Relaxed structures from a DFT study of Ta on Nb's site at the top of the slip by 1/2[1-11] on (110) in Nb (Im-3m)

They can include metastable forms and reference structures, such as a clean host or a free molecule. Learned potentials proposed many of the starting structures, and made any amorphous part.

A guest at one site (Nb107Ta), relaxed in r2SCAN with the slip held:
108
Lattice="7.6295 -5.3949 0 1.9074 10.7897 0 -1.4305 0 21.1812" pbc="T T T"
Nb 5.722 -4.046 1.079
Nb 1.907 -1.348 1.079
Nb 4.768 -1.349 1.081
Nb 7.629 -1.349 1.079
Nb 0.953 1.349 1.08
Nb 3.815 1.349 1.079
Nb 6.676 1.348 1.078
Nb 2.861 4.046 1.077
Nb 5.723 4.046 1.08
Nb 8.584 4.046 1.081
Nb 1.907 6.743 1.08
Nb 4.768 6.743 1.082
Nb 3.815 -2.698 3.426
Nb 6.671 -2.699 3.425
Nb 0 0 3.422
Nb 2.863 -0.002 3.425
Nb 5.724 0 3.422
Nb 1.907 2.701 3.422
Nb 4.768 2.697 3.423
Nb 7.629 2.695 3.422
Nb 0.953 5.395 3.422
Nb 3.813 5.395 3.422
Nb 6.675 5.396 3.426
Nb 2.865 8.094 3.425
Nb 1.902 -1.343 5.749
Nb 4.77 -1.348 5.739
Nb 7.63 -1.349 5.741
Nb 0.956 1.348 5.736
Nb 3.818 1.35 5.738
Nb 6.678 1.353 5.741
Nb 2.859 4.043 5.741
Nb 5.718 4.045 5.738
Nb 8.581 4.047 5.737
Nb 1.907 6.744 5.741
Nb 4.767 6.743 5.739
Nb 5.728 -4.052 5.751
Nb 3.815 -2.697 8.083
Nb 6.667 -2.69 8.091
Ta 0.001 -0.001 8.071
Nb 2.875 -0.009 8.086
Nb 5.736 0.013 8.086
Nb 1.892 2.669 8.087
Nb 4.769 2.697 8.086
Nb 7.644 2.724 8.088
Nb 0.954 5.394 8.086
Nb 3.801 5.382 8.086
Nb 6.662 5.405 8.087
Nb 2.869 8.085 8.09
Nb 5.241 -2.696 10.59
Nb 1.431 -0.001 10.568
Nb 4.3 0.002 10.588
Nb 7.155 0.001 10.591
Nb 0.471 2.696 10.585
Nb 3.336 2.697 10.583
Nb 6.203 2.699 10.584
Nb 2.379 5.394 10.591
Nb 5.237 5.392 10.589
Nb 8.108 5.396 10.568
Nb 1.436 8.094 10.586
Nb 4.295 8.09 10.59
Nb 6.2 -1.35 12.932
Nb 3.337 -1.346 12.929
Nb -0.476 1.346 12.926
Nb 2.385 1.35 12.93
Nb 5.246 1.351 12.932
Nb 1.431 4.044 12.935
Nb 4.292 4.045 12.932
Nb 7.153 4.045 12.931
Nb 0.476 6.744 12.935
Nb 3.337 6.744 12.933
Nb 6.199 6.742 12.93
Nb 2.383 9.443 12.927
Nb 5.245 -2.699 15.247
Nb 1.431 0.001 15.244
Nb 4.291 0 15.246
Nb 7.152 -0.001 15.249
Nb 0.477 2.697 15.247
Nb 3.338 2.697 15.248
Nb 6.2 2.698 15.248
Nb 2.384 5.395 15.25
Nb 5.245 5.395 15.247
Nb 8.106 5.394 15.244
Nb 1.431 8.093 15.248
Nb 4.291 8.093 15.247
Nb 3.338 -1.348 17.59
Nb 6.199 -1.349 17.591
Nb -0.477 1.348 17.59
Nb 2.384 1.348 17.591
Nb 5.245 1.349 17.591
Nb 1.43 4.046 17.592
Nb 4.292 4.046 17.592
Nb 7.153 4.046 17.592
Nb 0.477 6.745 17.592
Nb 3.338 6.743 17.592
Nb 6.199 6.743 17.591
Nb 2.384 9.441 17.591
Nb 5.245 -2.697 19.925
Nb 1.431 0 19.925
Nb 4.291 -0.001 19.925
Nb 7.152 0 19.926
Nb 0.476 2.697 19.925
Nb 3.338 2.697 19.926
Nb 6.2 2.698 19.927
Nb 2.384 5.396 19.926
Nb 5.245 5.395 19.927
Nb 8.107 5.395 19.927
Nb 1.431 8.092 19.926
Nb 4.291 8.092 19.927

A guest at one site (Nb107Ta), relaxed in r2SCAN with the slip held:
108
Lattice="7.6295 -5.3949 0 1.9074 10.7897 0 -1.4305 0 21.1812" pbc="T T T"
Nb 5.722 -4.044 1.083
Nb 1.91 -1.347 1.083
Nb 4.768 -1.349 1.083
Nb 7.627 -1.35 1.082
Nb 0.954 1.349 1.078
Nb 3.814 1.347 1.082
Nb 6.676 1.349 1.079
Nb 2.862 4.048 1.077
Nb 5.722 4.046 1.079
Nb 8.583 4.044 1.077
Nb 1.908 6.744 1.078
Nb 4.768 6.743 1.079
Nb 3.816 -2.696 3.422
Nb 6.688 -2.705 3.438
Nb -0.004 -0.005 3.416
Nb 2.849 0.008 3.439
Nb 5.721 -0.002 3.422
Nb 1.911 2.702 3.416
Nb 4.77 2.699 3.421
Nb 7.631 2.699 3.425
Nb 0.954 5.396 3.421
Nb 3.814 5.394 3.425
Nb 6.675 5.393 3.421
Nb 2.86 8.091 3.421
Nb 5.714 -4.046 5.742
Nb 1.908 -1.358 5.741
Nb 4.768 -1.349 5.739
Nb 7.629 -1.34 5.74
Ta 0.954 1.349 5.743
Nb 3.822 1.348 5.742
Nb 6.679 1.351 5.739
Nb 2.852 4.03 5.741
Nb 5.722 4.046 5.739
Nb 8.593 4.062 5.742
Nb 1.907 6.744 5.738
Nb 4.765 6.741 5.74
Nb 3.817 -2.695 8.085
Nb 6.689 -2.702 8.072
Nb -0.004 -0.004 8.094
Nb 2.847 0.005 8.072
Nb 5.72 -0.003 8.085
Nb 1.912 2.701 8.094
Nb 4.772 2.698 8.087
Nb 7.63 2.698 8.083
Nb 0.954 5.398 8.086
Nb 3.814 5.394 8.083
Nb 6.673 5.394 8.087
Nb 2.86 8.089 8.086
Nb 5.246 -2.698 10.581
Nb 1.433 0 10.586
Nb 4.291 0.001 10.58
Nb 7.152 0 10.586
Nb 0.474 2.697 10.586
Nb 3.339 2.699 10.59
Nb 6.199 2.698 10.587
Nb 2.385 5.395 10.585
Nb 5.246 5.395 10.587
Nb 8.105 5.393 10.59
Nb 1.429 8.092 10.585
Nb 4.293 8.093 10.586
Nb 3.338 -1.348 12.93
Nb 6.198 -1.349 12.93
Nb -0.478 1.349 12.931
Nb 2.384 1.348 12.931
Nb 5.245 1.348 12.93
Nb 1.431 4.046 12.931
Nb 4.292 4.047 12.932
Nb 7.153 4.046 12.932
Nb 0.477 6.743 12.93
Nb 3.338 6.744 12.931
Nb 6.199 6.744 12.931
Nb 2.385 9.44 12.931
Nb 5.245 -2.697 15.247
Nb 1.431 0 15.248
Nb 4.292 0 15.247
Nb 7.152 0 15.247
Nb 0.477 2.697 15.247
Nb 3.338 2.698 15.248
Nb 6.199 2.697 15.247
Nb 2.384 5.395 15.247
Nb 5.245 5.395 15.248
Nb 8.107 5.395 15.248
Nb 1.43 8.092 15.248
Nb 4.292 8.092 15.248
Nb 3.338 -1.349 17.592
Nb 6.199 -1.348 17.59
Nb -0.477 1.349 17.592
Nb 2.385 1.349 17.591
Nb 5.245 1.348 17.59
Nb 1.43 4.046 17.591
Nb 4.292 4.046 17.591
Nb 7.153 4.046 17.591
Nb 0.477 6.743 17.591
Nb 3.338 6.744 17.591
Nb 6.199 6.744 17.591
Nb 2.384 9.44 17.591
Nb 5.246 -2.698 19.926
Nb 1.43 0 19.926
Nb 4.291 0 19.928
Nb 7.152 0 19.925
Nb 0.477 2.697 19.926
Nb 3.338 2.697 19.925
Nb 6.198 2.697 19.925
Nb 2.384 5.395 19.924
Nb 5.245 5.395 19.926
Nb 8.106 5.395 19.926
Nb 1.431 8.092 19.926
Nb 4.292 8.093 19.928

A guest at one site (Nb107Ta), relaxed in r2SCAN with the slip held:
108
Lattice="7.6295 -5.3949 0 1.9074 10.7897 0 -1.4305 0 21.1812" pbc="T T T"
Nb 5.734 -4.054 1.095
Nb 4.767 -1.351 1.079
Nb 1.896 -1.341 1.095
Nb 7.63 -1.347 1.078
Nb 3.817 1.349 1.078
Nb 0.957 1.353 1.073
Nb 6.677 1.351 1.082
Nb 2.86 4.044 1.081
Nb 5.72 4.045 1.078
Nb 8.58 4.042 1.072
Nb 1.907 6.742 1.078
Nb 4.77 6.745 1.079
Nb 3.815 -2.697 3.424
Nb 6.674 -2.689 3.423
Ta 0 0 3.423
Nb 2.87 0.002 3.424
Nb 5.725 0.004 3.423
Nb 1.896 2.681 3.423
Nb 4.768 2.698 3.423
Nb 7.641 2.714 3.423
Nb 0.954 5.395 3.423
Nb 3.812 5.391 3.423
Nb 6.667 5.393 3.423
Nb 2.863 8.084 3.423
Nb 5.734 -4.055 5.727
Nb 4.768 -1.35 5.741
Nb 1.896 -1.341 5.727
Nb 7.63 -1.347 5.742
Nb 3.816 1.35 5.742
Nb 0.956 1.353 5.748
Nb 6.677 1.35 5.738
Nb 2.86 4.044 5.738
Nb 5.721 4.045 5.742
Nb 8.58 4.042 5.748
Nb 1.907 6.742 5.742
Nb 4.77 6.745 5.741
Nb 3.815 -2.697 8.082
Nb 6.674 -2.699 8.083
Nb 0 0 8.088
Nb 2.861 -0.001 8.083
Nb 5.723 0 8.086
Nb 1.908 2.699 8.088
Nb 4.768 2.698 8.086
Nb 7.628 2.696 8.088
Nb 0.954 5.395 8.086
Nb 3.814 5.395 8.086
Nb 6.675 5.396 8.083
Nb 2.863 8.093 8.082
Nb 5.245 -2.697 10.585
Nb 1.431 0 10.586
Nb 4.292 0 10.585
Nb 7.152 0 10.586
Nb 0.476 2.697 10.586
Nb 3.338 2.698 10.587
Nb 6.199 2.698 10.587
Nb 2.384 5.395 10.586
Nb 5.245 5.395 10.585
Nb 8.105 5.395 10.586
Nb 1.432 8.093 10.586
Nb 4.292 8.092 10.584
Nb 3.338 -1.349 12.93
Nb 6.199 -1.349 12.93
Nb -0.477 1.348 12.931
Nb 2.384 1.349 12.931
Nb 5.245 1.349 12.931
Nb 1.431 4.046 12.931
Nb 4.292 4.046 12.931
Nb 7.153 4.046 12.931
Nb 0.477 6.744 12.931
Nb 3.338 6.744 12.93
Nb 6.199 6.744 12.931
Nb 2.384 9.441 12.931
Nb 5.245 -2.697 15.247
Nb 1.431 0 15.248
Nb 4.291 0 15.247
Nb 7.152 0 15.248
Nb 0.477 2.697 15.248
Nb 3.338 2.697 15.248
Nb 6.199 2.698 15.248
Nb 2.384 5.395 15.247
Nb 5.245 5.395 15.248
Nb 8.106 5.395 15.248
Nb 1.431 8.092 15.247
Nb 4.292 8.092 15.248
Nb 3.338 -1.349 17.593
Nb 6.198 -1.349 17.591
Nb -0.477 1.349 17.591
Nb 2.384 1.349 17.591
Nb 5.245 1.349 17.59
Nb 1.43 4.046 17.59
Nb 4.292 4.047 17.591
Nb 7.153 4.047 17.591
Nb 0.477 6.744 17.591
Nb 3.338 6.743 17.593
Nb 6.199 6.744 17.59
Nb 2.384 9.441 17.59
Nb 5.243 -2.699 19.929
Nb 1.431 -0.003 19.929
Nb 4.292 0.001 19.925
Nb 7.152 0 19.925
Nb 0.478 2.699 19.923
Nb 3.338 2.698 19.925
Nb 6.198 2.696 19.923
Nb 2.384 5.394 19.925
Nb 5.246 5.398 19.929
Nb 8.107 5.395 19.923
Nb 1.433 8.093 19.929
Nb 4.291 8.092 19.929

A guest at one site (Nb107Ta), relaxed in r2SCAN with the slip held:
108
Lattice="7.6295 -5.3949 0 1.9074 10.7897 0 -1.4305 0 21.1812" pbc="T T T"
Nb 5.712 -4.047 1.08
Nb 1.909 -1.359 1.08
Nb 4.768 -1.349 1.08
Nb 7.628 -1.339 1.08
Ta 0.954 1.349 1.08
Nb 3.825 1.35 1.08
Nb 6.679 1.353 1.08
Nb 2.848 4.028 1.08
Nb 5.722 4.046 1.08
Nb 8.596 4.064 1.08
Nb 1.908 6.743 1.08
Nb 4.765 6.739 1.08
Nb 3.816 -2.695 3.425
Nb 6.687 -2.705 3.408
Nb -0.002 -0.004 3.431
Nb 2.85 0.008 3.408
Nb 5.721 -0.002 3.425
Nb 1.909 2.701 3.431
Nb 4.77 2.699 3.425
Nb 7.631 2.699 3.421
Nb 0.954 5.396 3.425
Nb 3.813 5.393 3.421
Nb 6.675 5.394 3.425
Nb 2.86 8.09 3.425
Nb 5.722 -4.044 5.737
Nb 1.91 -1.348 5.737
Nb 4.769 -1.349 5.737
Nb 7.627 -1.35 5.737
Nb 0.953 1.349 5.743
Nb 3.815 1.346 5.737
Nb 6.676 1.35 5.741
Nb 2.862 4.048 5.743
Nb 5.722 4.046 5.741
Nb 8.582 4.045 5.742
Nb 1.907 6.743 5.741
Nb 4.768 6.743 5.741
Nb 3.815 -2.697 8.083
Nb 6.676 -2.697 8.086
Nb 0 0 8.086
Nb 2.861 0 8.085
Nb 5.722 0 8.083
Nb 1.908 2.697 8.085
Nb 4.768 2.697 8.085
Nb 7.63 2.697 8.086
Nb 0.954 5.395 8.085
Nb 3.815 5.395 8.086
Nb 6.676 5.395 8.086
Nb 2.862 8.093 8.085
Nb 5.245 -2.697 10.585
Nb 1.431 0 10.586
Nb 4.292 0 10.585
Nb 7.153 0 10.585
Nb 0.477 2.698 10.586
Nb 3.338 2.697 10.586
Nb 6.199 2.697 10.586
Nb 2.384 5.395 10.585
Nb 5.245 5.395 10.587
Nb 8.106 5.395 10.586
Nb 1.431 8.092 10.586
Nb 4.292 8.092 10.586
Nb 3.338 -1.349 12.932
Nb 6.199 -1.348 12.93
Nb -0.477 1.349 12.931
Nb 2.385 1.348 12.93
Nb 5.245 1.348 12.93
Nb 1.43 4.046 12.93
Nb 4.292 4.046 12.931
Nb 7.153 4.047 12.931
Nb 0.477 6.744 12.931
Nb 3.338 6.744 12.93
Nb 6.199 6.744 12.931
Nb 2.384 9.441 12.93
Nb 5.246 -2.698 15.247
Nb 1.43 0 15.247
Nb 4.292 0 15.25
Nb 7.152 0 15.247
Nb 0.477 2.697 15.247
Nb 3.338 2.697 15.247
Nb 6.199 2.697 15.246
Nb 2.384 5.395 15.246
Nb 5.245 5.395 15.248
Nb 8.106 5.395 15.248
Nb 1.43 8.092 15.247
Nb 4.292 8.092 15.25
Nb 3.338 -1.349 17.594
Nb 6.196 -1.35 17.594
Nb -0.477 1.349 17.588
Nb 2.384 1.346 17.594
Nb 5.246 1.349 17.59
Nb 1.431 4.048 17.588
Nb 4.291 4.046 17.59
Nb 7.152 4.044 17.588
Nb 0.477 6.744 17.59
Nb 3.337 6.743 17.59
Nb 6.199 6.746 17.594
Nb 2.387 9.443 17.594
Nb 5.258 -2.706 19.942
Nb 1.418 0.008 19.942
Nb 4.29 -0.002 19.925
Nb 7.153 0.002 19.924
Nb 0.48 2.701 19.918
Nb 3.34 2.699 19.924
Nb 6.2 2.699 19.928
Nb 2.383 5.393 19.928
Nb 5.243 5.394 19.924
Nb 8.103 5.391 19.918
Nb 1.43 8.09 19.924
Nb 4.293 8.094 19.925

A guest at one site (Nb107Ta), relaxed in r2SCAN with the slip held:
108
Lattice="7.6295 -5.3949 0 1.9074 10.7897 0 -1.4305 0 21.1812" pbc="T T T"
Nb 5.723 -4.044 1.081
Nb 1.904 -1.353 1.087
Nb 7.628 -1.351 1.081
Nb 4.756 -1.34 1.064
Nb 0.967 1.34 1.063
Nb 6.678 1.35 1.082
Nb 3.818 1.354 1.088
Nb 2.861 4.048 1.082
Nb 5.721 4.044 1.078
Nb 8.581 4.045 1.082
Nb 1.909 6.745 1.078
Nb 4.768 6.742 1.082
Nb 3.818 -2.696 3.421
Nb 6.676 -2.698 3.42
Nb 0 0.003 3.421
Nb 2.861 0 3.426
Nb 5.722 -0.003 3.421
Nb 1.905 2.696 3.421
Nb 4.769 2.699 3.427
Nb 7.63 2.697 3.425
Nb 0.954 5.395 3.424
Nb 3.815 5.395 3.425
Nb 6.675 5.394 3.424
Nb 2.86 8.091 3.426
Nb 5.722 -4.046 5.738
Nb 1.907 -1.348 5.74
Nb 4.768 -1.349 5.741
Nb 7.629 -1.349 5.738
Nb 0.954 1.349 5.74
Nb 3.815 1.348 5.74
Nb 6.676 1.349 5.74
Nb 2.861 4.046 5.74
Nb 5.722 4.046 5.741
Nb 8.583 4.046 5.741
Nb 1.907 6.744 5.741
Nb 4.769 6.744 5.74
Nb 3.815 -2.698 8.086
Nb 6.676 -2.698 8.084
Nb 0 0 8.086
Nb 2.861 0 8.085
Nb 5.722 0 8.085
Nb 1.907 2.698 8.085
Nb 4.768 2.697 8.085
Nb 7.629 2.697 8.085
Nb 0.954 5.395 8.085
Nb 3.815 5.395 8.085
Nb 6.676 5.395 8.086
Nb 2.861 8.092 8.085
Nb 5.245 -2.697 10.586
Nb 1.431 0 10.586
Nb 4.292 0 10.585
Nb 7.152 0 10.585
Nb 0.477 2.698 10.585
Nb 3.338 2.697 10.586
Nb 6.199 2.698 10.585
Nb 2.384 5.395 10.586
Nb 5.245 5.395 10.586
Nb 8.106 5.395 10.586
Nb 1.431 8.093 10.586
Nb 4.292 8.092 10.586
Nb 3.338 -1.349 12.93
Nb 6.199 -1.349 12.932
Nb -0.477 1.349 12.93
Nb 2.384 1.348 12.931
Nb 5.246 1.349 12.93
Nb 1.43 4.046 12.93
Nb 4.291 4.046 12.93
Nb 7.153 4.046 12.931
Nb 0.477 6.743 12.93
Nb 3.338 6.743 12.931
Nb 6.199 6.744 12.933
Nb 2.384 9.441 12.931
Nb 1.431 0 15.245
Nb 7.153 0.001 15.247
Nb 3.339 2.698 15.244
Nb 6.199 2.698 15.246
Nb 2.384 5.395 15.246
Nb 5.245 5.394 15.247
Nb 1.43 8.091 15.244
Nb 5.245 -2.697 15.251
Nb 4.292 -0.003 15.25
Nb 0.474 2.696 15.25
Nb 8.106 5.398 15.25
Nb 4.294 8.093 15.25
Nb 6.198 -1.351 17.59
Nb 3.325 -1.34 17.608
Nb -0.464 1.34 17.607
Nb 5.247 1.35 17.589
Nb 2.388 1.353 17.583
Nb 1.431 4.048 17.589
Nb 4.29 4.044 17.593
Nb 7.15 4.045 17.589
Nb 0.478 6.746 17.593
Nb 3.337 6.742 17.589
Nb 6.201 6.746 17.59
Nb 2.381 9.436 17.583
Nb 5.245 -2.697 19.926
Ta 1.431 0 19.926
Nb 4.303 0.002 19.926
Nb 7.156 0.004 19.926
Nb 0.475 2.707 19.925
Nb 3.325 2.68 19.926
Nb 6.199 2.697 19.926
Nb 2.384 5.395 19.926
Nb 5.242 5.391 19.926
Nb 8.095 5.393 19.926
Nb 1.443 8.11 19.926
Nb 4.293 8.082 19.927
